Relaxed structures: I4/mmm MoSi2(110) on P63/mmc InSe(0001)

3 cells of MoSi2(110) on 4 of InSe(0001), with [3-3-1] along [11-20]; the film is strained by +3.0% and +2.8% in the plane and −0.9% along its normal. The learned potential PET-MAD placed the film on the substrate, for up to three pairs of terminations. DFT then relaxed up to 6 Å on each side of the interface, with the rest of the substrate held and the rest of the film rigid, and the same atoms of each slab alone.

The interface (24 In, 18 Mo, 24 Se and 36 Si atoms), relaxed in r2SCAN+rVV10:
102
Lattice="8.0513 0 0 -4.0256 6.9726 0 0 0 50.4" pbc="T T F"
Se 0.006 2.33 7.217
Se 4.032 2.33 7.217
Se -2.006 5.816 7.217
Se 2.019 5.816 7.217
In 2.019 1.17 8.486
In 6.044 1.17 8.486
In 0.006 4.656 8.486
In 4.032 4.656 8.486
In 2.013 1.162 11.284
In 6.038 1.162 11.284
In 0 4.648 11.284
In 4.026 4.648 11.284
Se 0 2.324 12.551
Se 4.026 2.324 12.551
Se -2.013 5.81 12.551
Se 2.013 5.81 12.551
Se 2.013 1.162 15.68
Se 6.038 1.162 15.68
Se 0 4.648 15.68
Se 4.026 4.648 15.68
In 0 2.324 16.948
In 4.026 2.324 16.948
In -2.013 5.81 16.948
In 2.013 5.81 16.948
In 0 2.324 19.739
In 4.026 2.324 19.739
In -2.013 5.81 19.739
In 2.013 5.81 19.739
Se 2.013 1.162 21.007
Se 6.038 1.162 21.007
Se 0 4.648 21.007
Se 4.026 4.648 21.007
Se 0 2.324 24.136
Se 4.026 2.324 24.136
Se -2.013 5.81 24.136
Se 2.013 5.81 24.136
In 2.005 1.15 25.401
In 6.023 1.17 25.384
In 0.01 4.655 25.404
In 4.024 4.653 25.395
In 2.008 0.837 28.19
In 5.859 1.336 28.174
In 0.34 4.606 28.189
In 4.053 4.635 28.199
Se 0.023 2.212 29.333
Se 3.715 2.349 29.534
Se -1.794 5.429 29.53
Se 2.247 6.088 29.511
Si 0.108 2.426 31.93
Mo 2.804 2.332 32.144
Si 1.35 4.575 32.102
Mo -1.32 4.707 32.15
Mo 2.703 6.915 32.138
Si 1.309 0.016 32.155
Si 4.105 0.037 32.175
Si 5.483 2.264 32.154
Si 4.1 4.692 32.188
Si -0.624 1.158 34.301
Si 2.083 1.197 34.316
Si -1.938 3.52 34.319
Mo 0.724 3.485 34.33
Si 3.405 3.461 34.318
Si -0.636 5.798 34.318
Si 2.073 5.826 34.307
Mo 4.769 1.169 34.354
Mo -3.307 5.834 34.359
Si 4.095 0.022 36.573
Mo 6.765 0.006 36.569
Si 0.063 2.344 36.571
Mo 2.74 2.331 36.569
Si 5.42 2.317 36.577
Si 1.387 4.634 36.558
Mo -1.285 4.655 36.568
Si 4.087 4.673 36.574
Si -2.637 6.969 36.579
Si -0.623 1.144 38.808
Si 2.078 1.197 38.81
Mo 4.752 1.167 38.808
Si -1.948 3.522 38.81
Mo 0.727 3.491 38.808
Si 3.402 3.468 38.808
Mo -3.299 5.815 38.808
Si -0.623 5.792 38.808
Si 2.078 5.846 38.81
Mo 6.767 0.005 41.009
Mo 2.741 2.329 41.009
Mo -1.284 4.654 41.009
Si 4.096 0.028 41.053
Si 5.414 2.311 41.051
Si 0.07 2.353 41.053
Si 1.388 4.636 41.051
Si 4.096 4.677 41.053
Si -2.637 6.96 41.051
Si -0.622 1.147 43.247
Si 2.088 1.188 43.249
Mo 4.76 1.169 43.165
Si -1.938 3.512 43.249
Mo 0.734 3.493 43.165
Si 3.404 3.471 43.247
Mo -3.291 5.817 43.165
Si -0.622 5.795 43.247
Si 2.088 5.836 43.249

The strained slab of I4/mmm MoSi2(110) alone (18 Mo and 36 Si atoms), relaxed in r2SCAN+rVV10:
54
Lattice="8.0513 0 0 -4.0256 6.9726 0 0 0 25.6" pbc="T T F"
Si 4.111 0.064 7.214
Si 5.382 2.265 7.214
Si 0.085 2.388 7.214
Si 1.356 4.59 7.214
Si 4.111 4.712 7.214
Si -2.67 6.914 7.214
Mo 6.759 0.002 7.286
Mo 2.733 2.327 7.286
Mo -1.292 4.651 7.286
Si -0.635 1.14 9.413
Si 2.076 1.189 9.413
Si -1.95 3.513 9.413
Si 3.39 3.465 9.413
Si -0.636 5.789 9.413
Si 2.076 5.837 9.413
Mo 4.746 1.165 9.454
Mo 0.72 3.489 9.454
Mo -3.305 5.813 9.454
Si 4.082 0.016 11.677
Mo 6.759 0.003 11.674
Si 0.056 2.34 11.677
Mo 2.733 2.327 11.674
Si 5.41 2.314 11.678
Si 1.384 4.638 11.678
Mo -1.293 4.651 11.674
Si 4.082 4.664 11.677
Si -2.642 6.962 11.678
Si -0.63 1.14 13.911
Si 2.07 1.193 13.912
Mo 4.745 1.163 13.911
Si -1.955 3.518 13.912
Mo 0.719 3.487 13.911
Si 3.395 3.464 13.911
Mo -3.306 5.811 13.911
Si -0.63 5.788 13.911
Si 2.07 5.842 13.912
Mo 6.76 0.001 16.112
Mo 2.734 2.326 16.112
Mo -1.291 4.65 16.112
Si 4.088 0.025 16.155
Si 0.063 2.349 16.155
Si 5.407 2.308 16.154
Si 1.381 4.632 16.154
Si 4.088 4.673 16.155
Si -2.644 6.956 16.154
Si -0.629 1.143 18.35
Mo 4.753 1.165 18.267
Mo 0.727 3.489 18.267
Si 3.397 3.467 18.35
Mo -3.298 5.813 18.267
Si -0.629 5.792 18.35
Si 2.081 1.184 18.352
Si -1.945 3.508 18.352
Si 2.081 5.832 18.352
